Relaxed structures: Pm-3m PrCd(100) on I4/mmm K2MgH4(001)

1 cell of PrCd(100) on 1 of K2MgH4(001), with [001] along [010]; the film is strained by +3.5% and +3.5% in the plane and −7.6% along its normal. The learned potential PET-MAD placed the film on the substrate, for up to three pairs of terminations. DFT then relaxed up to 6 Å on each side of the interface, with the rest of the substrate held and the rest of the film rigid, and the same atoms of each slab alone.

The interface (3 Cd, 12 H, 6 K, 3 Mg and 3 Pr atoms), relaxed in r2SCAN+rVV10:
27
Lattice="3.9862 0 0 0 3.9862 0 0 0 43.2" pbc="T T F"
H 3.979 3.982 7.045
K 1.99 1.988 7.081
H 1.991 0.004 9.034
Mg 3.985 0 9.019
H 0.003 1.993 9.038
K 1.987 1.989 10.955
H 3.983 3.985 11.022
H 1.993 1.993 13.725
K 0 0 13.774
H 1.993 0 15.723
H 0 1.993 15.723
Mg 1.993 1.993 15.723
K 0 0 17.672
H 1.993 1.993 17.722
H 3.955 3.976 20.427
K 1.962 1.983 20.483
H 3.953 1.982 22.412
H 1.96 3.975 22.412
Mg 3.953 3.975 22.422
K 1.958 1.981 24.308
H 3.95 3.973 24.499
Pr 3.943 3.964 27.07
Cd 1.946 1.966 28.757
Pr 3.939 3.958 30.689
Cd 1.942 1.96 32.58
Pr 3.933 3.944 34.482
Cd 1.942 1.95 36.225

The strained slab of Pm-3m PrCd(100) alone (3 Cd and 3 Pr atoms), relaxed in r2SCAN+rVV10:
6
Lattice="3.9862 0 0 0 3.9862 0 0 0 22.4" pbc="T T F"
Pr 3.885 3.905 6.64
Cd 1.892 1.912 8.351
Pr 3.884 3.906 10.239
Cd 1.891 1.913 12.086
Pr 3.881 3.898 13.988
Cd 1.891 1.903 15.731

The interface (3 Cd, 12 H, 6 K, 3 Mg and 3 Pr atoms), relaxed in r2SCAN+rVV10:
27
Lattice="3.9862 0 0 0 3.9862 0 0 0 43.2" pbc="T T F"
H 3.979 3.982 7.239
K 1.99 1.988 7.275
H 1.991 0.004 9.228
Mg 3.985 0 9.213
H 0.003 1.993 9.232
K 1.987 1.989 11.149
H 3.983 3.985 11.216
H 1.993 1.993 13.919
K 0 0 13.969
H 1.993 0 15.918
H 0 1.993 15.918
Mg 1.993 1.993 15.918
K 0 0 17.866
H 1.993 1.993 17.916
H 0.001 0.002 20.598
K 1.994 1.995 20.667
Mg 0.002 0.003 22.584
H 1.995 0.004 22.592
H 0.002 1.996 22.592
H 0.003 0.005 24.61
K 1.996 1.998 24.552
Cd 0.006 0.006 26.764
Pr 2 1.999 28.729
Cd 0.014 0.011 30.621
Pr 2.01 2.008 32.425
Cd 0.023 0.011 34.336
Pr 2.017 2.001 35.992

The strained slab of Pm-3m PrCd(100) alone (3 Cd and 3 Pr atoms), relaxed in r2SCAN+rVV10:
6
Lattice="3.9862 0 0 0 3.9862 0 0 0 22.4" pbc="T T F"
Cd 0.031 0.013 6.679
Pr 2.022 2.007 8.421
Cd 0.031 0.02 10.312
Pr 2.019 2.014 12.155
Cd 0.032 0.017 14.065
Pr 2.026 2.007 15.721
